Relaxed structures from a DFT study of CCHCHCHCCHC adsorbed on Ru(10-11)

They can include metastable forms and reference structures, such as a clean host or a free molecule. Learned potentials proposed many of the starting structures, and made any amorphous part.

A slab (C7H4Ru56), relaxed in rev-vdW-DF2 with the first 28 atoms held:
67
Lattice="9.7555 0 0 -4.8777 9.4871 0 0 0 22.5" pbc="T T F"
Ru 3.493 0 6
Ru 8.371 1.355 6
Ru 3.493 2.711 6
Ru -1.385 4.066 6
Ru 3.493 5.421 6
Ru -1.385 6.777 6
Ru 3.493 8.132 6
Ru 0.866 0 6.343
Ru 5.743 1.355 6.343
Ru 0.866 2.711 6.343
Ru 5.744 4.066 6.343
Ru 0.866 5.421 6.343
Ru 5.744 6.777 6.343
Ru 0.866 8.132 6.343
Ru 7.241 0 8.058
Ru 2.363 1.355 8.058
Ru 7.241 2.711 8.058
Ru 2.363 4.066 8.058
Ru -2.515 5.421 8.058
Ru 2.363 6.777 8.058
Ru -2.515 8.132 8.058
Ru 4.614 0 8.401
Ru -0.264 1.355 8.401
Ru 4.614 2.711 8.401
Ru -0.264 4.066 8.401
Ru 4.614 5.421 8.401
Ru -0.264 6.777 8.401
Ru 4.614 8.132 8.401
Ru 1.201 0.008 10.149
Ru 6.105 1.359 10.137
Ru 1.226 2.716 10.097
Ru 6.122 4.058 10.147
Ru 6.112 6.789 10.145
Ru 1.206 8.134 10.144
Ru 1.22 5.415 10.158
Ru 8.341 0.006 10.491
Ru 3.463 1.359 10.479
Ru -1.388 2.703 10.461
Ru 3.492 4.09 10.462
Ru -1.414 5.425 10.468
Ru 3.483 6.778 10.487
Ru -1.415 8.15 10.492
Ru 5.008 0.002 12.133
Ru 0.106 1.369 12.142
Ru 4.978 8.166 12.14
Ru 4.964 2.687 12.174
Ru 0.101 4.096 12.209
Ru 5.056 5.423 12.191
Ru 0.156 6.777 12.153
Ru 2.321 0.056 12.411
Ru 7.225 1.336 12.433
Ru 2.287 2.715 12.449
Ru 2.333 8.138 12.417
Ru 2.409 5.456 12.486
Ru -2.47 6.904 12.546
Ru 7.249 3.997 12.555
C 3.688 3.998 13.305
C -1.131 5.232 13.395
C 5.897 4.597 14.009
C 4.783 3.642 14.17
C -1.304 6.252 14.368
C 5.953 5.88 14.6
C -2.622 6.681 14.753
H -0.446 6.779 14.807
H 4.732 2.912 14.988
H 5.058 6.246 15.122
H -2.705 7.575 15.374

A slab (C7H4Ru56), relaxed in rev-vdW-DF2 with the first 28 atoms held:
67
Lattice="9.7555 0 0 -4.8777 9.4871 0 0 0 22.5" pbc="T T F"
Ru 3.493 0 6
Ru 8.371 1.355 6
Ru 3.493 2.711 6
Ru -1.385 4.066 6
Ru 3.493 5.421 6
Ru -1.385 6.777 6
Ru 3.493 8.132 6
Ru 0.866 0 6.343
Ru 5.743 1.355 6.343
Ru 0.866 2.711 6.343
Ru 5.744 4.066 6.343
Ru 0.866 5.421 6.343
Ru 5.744 6.777 6.343
Ru 0.866 8.132 6.343
Ru 7.241 0 8.058
Ru 2.363 1.355 8.058
Ru 7.241 2.711 8.058
Ru 2.363 4.066 8.058
Ru -2.515 5.421 8.058
Ru 2.363 6.777 8.058
Ru -2.515 8.132 8.058
Ru 4.614 0 8.401
Ru -0.264 1.355 8.401
Ru 4.614 2.711 8.401
Ru -0.264 4.066 8.401
Ru 4.614 5.421 8.401
Ru -0.264 6.777 8.401
Ru 4.614 8.132 8.401
Ru 1.226 0.008 10.14
Ru 6.078 1.357 10.149
Ru 1.211 2.717 10.145
Ru 6.112 4.062 10.141
Ru 6.125 6.788 10.149
Ru 1.228 8.134 10.097
Ru 1.219 5.434 10.159
Ru 8.344 0.006 10.481
Ru 3.463 1.358 10.49
Ru 8.341 2.698 10.493
Ru 3.483 4.074 10.485
Ru -1.414 5.421 10.465
Ru 3.496 6.757 10.46
Ru -1.388 8.145 10.46
Ru 0.128 1.364 12.137
Ru 4.983 2.685 12.137
Ru 0.106 9.481 12.138
Ru 0.155 4.074 12.155
Ru 5.055 5.428 12.196
Ru 0.103 6.755 12.207
Ru 4.963 8.162 12.175
Ru 2.343 0.027 12.43
Ru 7.199 1.303 12.412
Ru 2.338 2.712 12.417
Ru 2.29 8.134 12.448
Ru 7.283 3.951 12.542
Ru 2.409 5.394 12.488
Ru -2.506 6.853 12.554
C 3.694 6.846 13.309
C -1.121 5.616 13.39
C 5.905 6.256 14.015
C 4.786 7.205 14.176
C -1.292 4.595 14.362
C 5.966 4.975 14.609
H -0.435 4.067 14.8
C 7.146 4.17 14.751
H 4.73 7.934 14.993
H 5.076 4.609 15.138
H 7.063 3.277 15.375

A slab (C7H4Ru56), relaxed in rev-vdW-DF2 with the first 28 atoms held:
67
Lattice="9.7555 0 0 -4.8777 9.4871 0 0 0 22.5" pbc="T T F"
Ru 3.493 0 6
Ru 8.371 1.355 6
Ru 3.493 2.711 6
Ru -1.385 4.066 6
Ru 3.493 5.421 6
Ru -1.385 6.777 6
Ru 3.493 8.132 6
Ru 0.866 0 6.343
Ru 5.743 1.355 6.343
Ru 0.866 2.711 6.343
Ru 5.744 4.066 6.343
Ru 0.866 5.421 6.343
Ru 5.744 6.777 6.343
Ru 0.866 8.132 6.343
Ru 7.241 0 8.058
Ru 2.363 1.355 8.058
Ru 7.241 2.711 8.058
Ru 2.363 4.066 8.058
Ru -2.515 5.421 8.058
Ru 2.363 6.777 8.058
Ru -2.515 8.132 8.058
Ru 4.614 0 8.401
Ru -0.264 1.355 8.401
Ru 4.614 2.711 8.401
Ru -0.264 4.066 8.401
Ru 4.614 5.421 8.401
Ru -0.264 6.777 8.401
Ru 4.614 8.132 8.401
Ru 1.229 0.005 10.128
Ru 6.087 1.355 10.147
Ru 1.219 5.424 10.137
Ru 1.21 8.135 10.123
Ru 1.22 2.732 10.166
Ru 6.09 4.072 10.151
Ru 6.108 6.78 10.167
Ru 3.468 1.38 10.475
Ru 8.335 2.723 10.475
Ru 3.49 4.09 10.469
Ru -1.423 5.413 10.477
Ru 3.492 6.772 10.477
Ru -1.41 8.112 10.473
Ru 3.502 9.467 10.49
Ru 0.112 1.366 12.143
Ru 4.981 2.696 12.14
Ru 0.101 4.112 12.144
Ru 0.121 6.782 12.128
Ru 0.142 9.472 12.132
Ru 5.003 8.165 12.241
Ru 5.013 5.398 12.267
Ru 2.434 0.008 12.45
Ru 7.207 1.349 12.399
Ru 7.245 4.003 12.428
Ru 2.322 5.391 12.433
Ru 2.318 2.741 12.528
Ru -2.442 6.774 12.51
Ru 2.342 8.16 12.465
C 3.725 6.861 13.306
C 1.375 1.339 13.682
C -3.675 8.385 13.993
C 4.268 5.972 14.287
C 1.651 0.182 14.486
C -3.212 7.113 14.518
C 5.677 5.949 14.553
H 3.633 5.266 14.841
H 6.046 5.1 15.137
H -2.391 7.109 15.25
H 2.305 0.233 15.37

A slab (C7H4Ru56), relaxed in rev-vdW-DF2 with the first 28 atoms held:
67
Lattice="9.7555 0 0 -4.8777 9.4871 0 0 0 22.5" pbc="T T F"
Ru 3.493 0 6
Ru 8.371 1.355 6
Ru 3.493 2.711 6
Ru -1.385 4.066 6
Ru 3.493 5.421 6
Ru -1.385 6.777 6
Ru 3.493 8.132 6
Ru 0.866 0 6.343
Ru 5.743 1.355 6.343
Ru 0.866 2.711 6.343
Ru 5.744 4.066 6.343
Ru 0.866 5.421 6.343
Ru 5.744 6.777 6.343
Ru 0.866 8.132 6.343
Ru 7.241 0 8.058
Ru 2.363 1.355 8.058
Ru 7.241 2.711 8.058
Ru 2.363 4.066 8.058
Ru -2.515 5.421 8.058
Ru 2.363 6.777 8.058
Ru -2.515 8.132 8.058
Ru 4.614 0 8.401
Ru -0.264 1.355 8.401
Ru 4.614 2.711 8.401
Ru -0.264 4.066 8.401
Ru 4.614 5.421 8.401
Ru -0.264 6.777 8.401
Ru 4.614 8.132 8.401
Ru 6.107 1.37 10.11
Ru 1.216 2.724 10.119
Ru 1.226 5.426 10.14
Ru 6.112 6.774 10.14
Ru 1.23 8.136 10.145
Ru 6.088 4.071 10.154
Ru -3.644 9.486 10.167
Ru 8.34 0.015 10.443
Ru 3.461 1.355 10.484
Ru 8.349 2.714 10.496
Ru 3.465 4.069 10.494
Ru -1.411 5.414 10.474
Ru 3.473 6.793 10.483
Ru -1.421 8.127 10.488
Ru 5.015 0.048 12.132
Ru 0.114 1.376 12.147
Ru 5.016 2.695 12.139
Ru 0.116 4.072 12.131
Ru 5.023 5.416 12.145
Ru 0.114 6.729 12.153
Ru 4.997 8.141 12.164
Ru 2.324 2.744 12.406
Ru 7.207 4.054 12.43
Ru 2.368 5.384 12.421
Ru 7.281 1.391 12.494
Ru -2.529 6.715 12.544
Ru 2.409 0.063 12.603
Ru 2.353 8.129 12.562
C 3.821 9.476 13.343
C 0.546 8.207 13.555
C -1.878 7.941 14.039
C -0.478 7.484 14.225
C 4.812 8.865 14.201
C 1.178 0.124 14.508
C -2.421 9.029 14.772
H 1.03 1.128 14.927
H 4.555 8.025 14.863
H -0.268 6.772 15.033
H 3.139 0.085 15.438
